Relaxed structures from a DFT study of the etch step (*Si)2(*SiCl)Si• + HCl(g) → (*Si)2(*SiCl)SiCl + H(g) (the dangling bond taking Cl from HCl) on Si(100)-(2×1), with one Cl on each dimer atom

They can include metastable forms, forms that only their symmetry keeps from distorting, and reference structures, such as a clean host or a free molecule. Many lattices were held, and may come from another functional. Learned potentials proposed many of the starting structures, and made any amorphous part.

A slab (8 Cl, 16 H and 56 Si atoms), relaxed in r2SCAN+rVV10 with the first 32 atoms held:
80
Lattice="10.8715 0 0 0 10.8715 0 0 0 22.5" pbc="T T F"
H 0.805 0.805 6.004
H 6.24 0.804 6
H 1.913 1.913 6.004
H 7.35 1.914 6
H 3.523 3.523 6.004
H 8.958 3.522 6
H 4.63 4.63 6.004
H 10.068 4.632 6
H 0.804 6.24 6
H 6.241 6.241 6.004
H 7.348 7.348 6.004
H 1.914 7.35 6
H 3.522 8.958 6
H 8.959 8.959 6.004
H 4.632 10.068 6
H 10.066 10.066 6.004
Si 0 0 6.927
Si 5.436 0 6.927
Si 2.718 2.718 6.927
Si 8.154 2.718 6.927
Si 0 5.436 6.927
Si 5.436 5.436 6.927
Si 2.718 8.154 6.927
Si 8.154 8.154 6.927
Si 4.077 1.359 8.286
Si 9.513 1.359 8.286
Si 1.359 4.077 8.286
Si 6.795 4.077 8.286
Si 4.077 6.795 8.286
Si 9.513 6.795 8.286
Si 1.359 9.513 8.286
Si 6.795 9.513 8.286
Si 8.132 0.022 9.641
Si 5.457 2.696 9.642
Si 10.85 2.74 9.641
Si 8.176 5.415 9.641
Si 2.696 5.457 9.641
Si 0.022 8.132 9.642
Si 5.414 8.176 9.641
Si 2.74 10.85 9.642
Si 1.36 1.36 10.92
Si 4.076 4.076 10.92
Si 6.796 6.796 10.919
Si 9.512 9.512 10.92
Si 6.795 1.359 11.075
Si 9.513 4.077 11.075
Si 1.359 6.795 11.075
Si 4.077 9.513 11.075
Si 0 0 12.237
Si 2.718 2.718 12.243
Si 5.436 5.436 12.237
Si 8.153 8.155 12.242
Si 5.437 0 12.472
Si 8.154 2.718 12.47
Si 0 5.435 12.472
Si 2.718 8.154 12.47
Si 9.579 1.293 13.718
Si 4.011 1.424 13.721
Si 1.425 4.012 13.722
Si 6.729 4.143 13.717
Si 4.144 6.729 13.718
Si 9.447 6.86 13.721
Si 6.861 9.447 13.723
Si 1.293 9.579 13.718
Si 2.214 0.502 14.931
Si 0.504 2.213 14.931
Si 4.934 3.222 14.93
Si 3.224 4.933 14.931
Si 7.649 5.939 14.93
Si 5.939 7.649 14.932
Si 10.368 8.659 14.93
Si 8.659 10.37 14.931
Cl 2.71 0.004 16.865
Cl 0.007 2.704 16.865
Cl 5.441 2.723 16.86
Cl 2.729 5.436 16.863
Cl 8.145 5.439 16.863
Cl 5.439 8.143 16.865
Cl 10.868 8.162 16.862
Cl 8.166 10.868 16.865
